Relaxed point defects in ThPt2B2C (I4/mmm)

Each is one defect in a periodic cell, named by the atoms that it adds and removes. Nearby atoms may have rearranged, and its site needn't be the most stable one. Unless it was free, the lattice is the bulk crystal's, which may come from another functional.

One interstitial H atom (B4C2HPt4Th2), relaxed in r2SCAN with the lattice free:
13
Lattice="3.7805 3.9232 0 3.7777 -3.9206 0 -5.6665 5.8808 -5.5066" pbc="T T T"
C -0.018 3.796 -5.455
C -3.764 4.041 -5.455
Th -1.863 5.902 -5.421
Th 1.861 5.858 -5.421
B -3.798 3.949 -3.97
B 0.016 3.888 -3.97
Pt 1.888 3.92 -2.819
Pt 1.886 -0.002 -2.747
Pt 3.777 1.959 -2.685
Pt -0.002 1.958 -2.611
B 1.895 -1.798 -1.438
B 1.878 1.794 -1.438
H 1.888 3.92 -1.038
